Relaxed structures: R-3m NaYS2(10-14) on F-43m ZnTe(110)

5 cells of NaYS2(10-14) on 6 of ZnTe(110), with [3-2-1-1] along [1-10]; the film is strained by +2.9% and −3.5% in the plane and +0.5% along its normal. The learned potential PET-MAD placed the film on the substrate, for up to three pairs of terminations. DFT then relaxed up to 6 Å on each side of the interface, with the rest of the substrate held and the rest of the film rigid, and the same atoms of each slab alone.

The interface (35 Na, 70 S, 54 Te, 35 Y and 54 Zn atoms), relaxed in r2SCAN+rVV10:
248
Lattice="8.606 0 0 0 18.256 0 0 0 51.2" pbc="T T F"
Te 2.148 4.4 6.764
Te 6.451 4.4 6.764
Te 2.148 10.485 6.764
Te 6.451 10.485 6.764
Te 2.148 16.57 6.764
Te 6.451 16.57 6.764
Zn 4.298 5.62 7.492
Zn 8.601 5.62 7.492
Zn 4.298 11.705 7.492
Zn 8.601 11.705 7.492
Zn 4.298 17.79 7.492
Zn 8.601 17.79 7.492
Zn 2.15 3.059 9.025
Zn 6.453 3.059 9.025
Zn 2.15 9.144 9.025
Zn 6.453 9.144 9.025
Zn 2.15 15.23 9.025
Zn 6.453 15.23 9.025
Te 4.3 1.528 9.129
Te 8.603 1.528 9.129
Te 4.3 7.614 9.129
Te 8.603 7.614 9.129
Te 4.3 13.699 9.129
Te 8.603 13.699 9.129
Te 2.152 4.547 11.233
Te 6.455 4.547 11.233
Te 2.152 10.633 11.233
Te 6.455 10.633 11.233
Te 2.152 16.718 11.233
Te 6.455 16.718 11.233
Zn 0.001 6.075 11.276
Zn 4.304 6.075 11.276
Zn 0.001 12.16 11.276
Zn 4.304 12.16 11.276
Zn 0.001 18.245 11.276
Zn 4.304 18.245 11.276
Te 0 1.521 13.399
Te 4.303 1.521 13.399
Zn 2.151 3.043 13.399
Zn 6.455 3.043 13.399
Te 0 7.607 13.399
Te 4.303 7.607 13.399
Zn 2.151 9.128 13.399
Zn 6.455 9.128 13.399
Te 0 13.692 13.399
Te 4.303 13.692 13.399
Zn 2.151 15.213 13.399
Zn 6.455 15.213 13.399
Zn 0 0 15.55
Zn 4.303 0 15.55
Te 2.151 4.564 15.55
Te 6.455 4.564 15.55
Zn 0 6.085 15.55
Zn 4.303 6.085 15.55
Te 2.151 10.649 15.55
Te 6.455 10.649 15.55
Zn 0 12.171 15.55
Zn 4.303 12.171 15.55
Te 2.151 16.735 15.55
Te 6.455 16.735 15.55
Te 0 1.521 17.702
Te 4.303 1.521 17.702
Zn 2.151 3.043 17.702
Zn 6.455 3.043 17.702
Te 0 7.607 17.702
Te 4.303 7.607 17.702
Zn 2.151 9.128 17.702
Zn 6.455 9.128 17.702
Te 0 13.692 17.702
Te 4.303 13.692 17.702
Zn 2.151 15.213 17.702
Zn 6.455 15.213 17.702
Zn 4.302 6.049 19.81
Te 2.149 10.659 19.804
Zn 4.316 12.142 19.805
Zn 8.603 12.145 19.797
Te 6.438 16.769 19.819
Zn 8.594 0.02 19.856
Te 2.156 4.529 19.867
Te 6.455 4.552 19.855
Zn 0.012 6.073 19.886
Te 6.462 10.621 19.869
Te 2.158 16.762 19.859
Zn 4.292 0.079 19.954
Te 4.283 7.649 21.903
Zn 2.131 9.14 21.933
Te 0.065 13.701 21.917
Te 4.37 13.713 21.92
Zn 6.514 15.246 21.94
Te 8.512 1.595 21.981
Zn 6.523 9.047 22.011
Zn 2.214 15.218 21.997
Zn 2.103 3.064 22.086
Zn 6.314 3.103 22.063
Te 0.039 7.557 22.08
Te 4.254 1.488 22.219
Zn 0.178 11.709 23.523
Zn 4.416 11.742 23.541
Zn 4.057 5.726 23.597
Zn 8.581 17.849 23.577
Te 6.28 4.635 24.211
Te 2.311 10.452 24.189
Te 6.599 10.52 24.213
Te 6.532 16.46 24.199
Te 2.163 16.668 24.177
Te 1.933 4.482 24.261
Zn 8.444 6.187 24.402
Zn 4.441 18.022 24.364
S 8.278 7.113 26.58
S 4.731 18.229 26.742
Na 5.788 15.12 27.195
Na 0.614 4.131 27.305
Na 2.299 7.972 27.295
Y 7.488 9.769 27.321
S 3.13 14.357 27.284
Na 7.428 0.626 27.378
S 1.53 1.389 27.43
Y 4.061 2.515 27.43
Y 5.865 5.954 27.393
S 5.007 8.629 27.427
Na 4.002 11.549 27.396
Y 2.329 16.943 27.359
S 6.565 3.37 27.546
S 3.308 5.137 27.493
S 1.335 10.741 27.467
S 6.726 12.403 27.451
S 8.432 15.974 27.499
Y 0.703 13.333 27.58
S 7.447 9.718 30.041
Y 1.464 1.455 30.144
S 3.998 2.425 30.094
S 5.794 6.115 30.087
Y 4.93 8.749 30.142
S 2.324 17.072 30.069
Y 3.233 5.119 30.2
Na 1.48 10.563 30.23
Y 6.64 12.402 30.183
S 0.581 13.408 30.203
Na 3.242 14.243 30.159
Y 8.38 16.067 30.194
Na 4.934 17.875 30.244
S 7.554 0.439 30.277
Na 6.658 3.278 30.259
S 0.713 4.127 30.273
Na 8.4 6.927 30.266
S 2.404 7.743 30.266
S 4.138 11.397 30.28
S 5.863 15.064 30.267
S 1.469 1.485 32.932
S 3.19 5.136 32.932
S 4.911 8.787 32.932
S 6.632 12.438 32.932
S 8.353 16.089 32.932
Y 7.556 0.482 33.014
Na 4.113 2.31 33.014
Y 0.671 4.133 33.014
Na 5.834 5.961 33.014
Y 2.393 7.785 33.014
Na 7.555 9.612 33.014
Y 4.114 11.436 33.014
Na 0.67 13.263 33.014
Y 5.835 15.087 33.014
Na 2.391 16.915 33.014
S 6.756 3.136 33.097
S 8.478 6.787 33.097
S 1.593 10.438 33.097
S 3.314 14.089 33.097
S 5.035 17.741 33.097
S 7.525 0.555 35.757
Na 1.563 1.38 35.839
Y 6.727 3.204 35.839
S 0.64 4.206 35.757
Na 3.284 5.031 35.839
Y 8.449 6.855 35.839
S 2.361 7.857 35.757
Na 5.005 8.682 35.839
Y 1.564 10.506 35.839
S 4.082 11.508 35.757
Na 6.726 12.334 35.839
Y 3.285 14.157 35.839
S 5.803 15.16 35.757
Na 8.447 15.985 35.839
Y 5.006 17.808 35.839
S 4.207 2.206 35.922
S 5.928 5.857 35.922
S 7.649 9.509 35.922
S 0.764 13.16 35.922
S 2.485 16.811 35.922
S 6.696 3.276 38.582
S 8.417 6.928 38.582
S 1.532 10.579 38.582
S 3.254 14.23 38.582
S 4.975 17.881 38.582
Na 7.619 0.45 38.664
S 1.657 1.276 38.747
Y 4.178 2.274 38.665
Na 0.734 4.101 38.664
S 3.378 4.928 38.747
Y 5.899 5.925 38.665
Na 2.455 7.753 38.664
S 5.099 8.579 38.747
Y 7.62 9.576 38.665
Na 4.176 11.404 38.664
S 6.82 12.23 38.747
Y 0.735 13.228 38.665
Na 5.898 15.055 38.664
S 8.541 15.881 38.747
Y 2.456 16.879 38.665
S 4.144 2.311 41.404
S 5.865 5.962 41.404
S 7.587 9.613 41.404
S 0.702 13.264 41.404
S 2.423 16.916 41.404
S 7.696 0.316 41.519
Y 1.639 1.304 41.504
Na 6.768 3.144 41.513
S 0.811 3.968 41.519
Y 3.36 4.955 41.504
Na 8.489 6.795 41.513
S 2.533 7.619 41.519
Y 5.081 8.607 41.504
Na 1.604 10.446 41.513
S 4.254 11.27 41.519
Y 6.803 12.258 41.504
Na 3.325 14.097 41.513
S 5.975 14.921 41.519
Y 8.524 15.909 41.504
Na 5.046 17.748 41.513
Y 7.568 0.405 44.158
S 1.524 1.391 44.232
Y 0.683 4.056 44.158
S 3.245 5.042 44.232
Y 2.405 7.707 44.158
S 4.967 8.693 44.232
Y 4.126 11.359 44.158
S 6.688 12.345 44.232
Y 5.847 15.01 44.158
S 8.409 15.996 44.232
Na 4.233 2.175 44.314
Na 5.954 5.826 44.314
Na 7.675 9.477 44.314
Na 0.79 13.128 44.314
Na 2.511 16.78 44.314
S 6.875 2.99 44.454
S 8.597 6.641 44.454
S 1.712 10.292 44.454
S 3.433 13.944 44.454
S 5.154 17.595 44.454

The strained slab of R-3m NaYS2(10-14) alone (35 Na, 70 S and 35 Y atoms), relaxed in r2SCAN+rVV10:
140
Lattice="8.606 0 0 0 18.256 0 0 0 30.24" pbc="T T F"
S 6.58 3.41 6.509
S 8.305 7.06 6.51
S 1.417 10.712 6.513
S 3.139 14.364 6.507
S 4.861 18.014 6.512
Na 7.497 0.597 6.639
Na 0.611 4.245 6.639
Na 2.332 7.898 6.639
Na 4.054 11.547 6.64
Na 5.778 15.189 6.643
S 1.607 1.355 6.723
S 3.327 5.008 6.723
S 5.05 8.66 6.721
S 6.77 12.313 6.722
S 8.493 15.96 6.724
Y 4.164 2.343 6.803
Y 5.886 5.997 6.804
Y 7.608 9.647 6.803
Y 0.725 13.297 6.805
Y 2.445 16.951 6.804
S 4.032 2.436 9.44
Na 6.682 3.262 9.444
S 5.753 6.087 9.441
Na 8.402 6.915 9.443
S 7.475 9.737 9.44
Na 1.517 10.569 9.447
S 0.591 13.388 9.441
Na 3.24 14.216 9.443
S 2.311 17.041 9.441
Na 4.96 17.864 9.445
Y 1.484 1.448 9.454
Y 3.206 5.1 9.452
Y 4.927 8.75 9.453
Y 6.648 12.401 9.451
Y 8.37 16.052 9.451
S 7.588 0.442 9.554
S 0.703 4.093 9.554
S 2.423 7.745 9.555
S 4.146 11.395 9.553
S 5.866 15.045 9.554
S 1.469 1.478 12.211
S 3.19 5.129 12.211
S 4.911 8.78 12.211
S 6.633 12.431 12.211
S 8.354 16.082 12.211
Y 7.557 0.475 12.293
Na 4.113 2.303 12.293
Y 0.672 4.127 12.293
Na 5.834 5.954 12.293
Y 2.393 7.778 12.293
Na 7.556 9.605 12.293
Y 4.114 11.429 12.293
Na 0.671 13.257 12.293
Y 5.835 15.08 12.293
Na 2.392 16.908 12.293
S 6.757 3.129 12.376
S 8.478 6.78 12.376
S 1.593 10.431 12.376
S 3.315 14.082 12.376
S 5.036 17.734 12.376
S 7.525 0.548 15.036
S 0.64 4.199 15.036
S 2.361 7.85 15.036
S 4.083 11.502 15.036
S 5.804 15.153 15.036
Na 1.563 1.373 15.118
Y 6.728 3.197 15.118
Na 3.284 5.024 15.118
Y 8.449 6.848 15.118
Na 5.006 8.675 15.118
Y 1.564 10.499 15.118
Na 6.727 12.327 15.118
Y 3.285 14.15 15.118
Na 8.448 15.978 15.118
Y 5.007 17.802 15.118
S 4.207 2.199 15.201
S 5.928 5.85 15.201
S 7.649 9.502 15.201
S 0.765 13.153 15.201
S 2.486 16.804 15.201
Na 7.619 0.443 17.943
Y 4.178 2.267 17.944
S 6.697 3.269 17.861
Na 0.735 4.095 17.943
Y 5.899 5.918 17.944
S 8.418 6.921 17.861
Na 2.456 7.746 17.943
Y 7.62 9.569 17.944
S 1.533 10.572 17.861
Na 4.177 11.397 17.943
Y 0.736 13.221 17.944
S 3.254 14.223 17.861
Na 5.898 15.048 17.943
Y 2.457 16.872 17.944
S 4.975 17.874 17.861
S 1.657 1.27 18.026
S 3.378 4.921 18.026
S 5.1 8.572 18.026
S 6.821 12.223 18.026
S 8.542 15.874 18.026
S 4.145 2.304 20.683
S 5.866 5.955 20.683
S 7.587 9.606 20.683
S 0.702 13.258 20.683
S 2.423 16.909 20.683
S 7.697 0.309 20.798
Y 1.639 1.297 20.783
Na 6.768 3.137 20.792
S 0.812 3.961 20.798
Y 3.361 4.948 20.783
Na 8.489 6.788 20.792
S 2.533 7.612 20.798
Y 5.082 8.6 20.783
Na 1.605 10.439 20.792
S 4.254 11.263 20.798
Y 6.803 12.251 20.783
Na 3.326 14.09 20.792
S 5.975 14.914 20.798
Y 8.524 15.902 20.783
Na 5.047 17.741 20.792
Y 7.569 0.398 23.437
Y 0.684 4.049 23.437
Y 2.405 7.7 23.437
Y 4.126 11.352 23.437
Y 5.848 15.003 23.437
S 1.525 1.384 23.511
S 3.246 5.035 23.511
S 4.967 8.687 23.511
S 6.688 12.338 23.511
S 8.41 15.989 23.511
Na 4.233 2.168 23.593
Na 5.954 5.819 23.593
Na 7.676 9.47 23.593
Na 0.791 13.121 23.593
Na 2.512 16.773 23.593
S 6.876 2.983 23.734
S 8.597 6.634 23.734
S 1.712 10.285 23.734
S 3.433 13.937 23.734
S 5.155 17.588 23.734
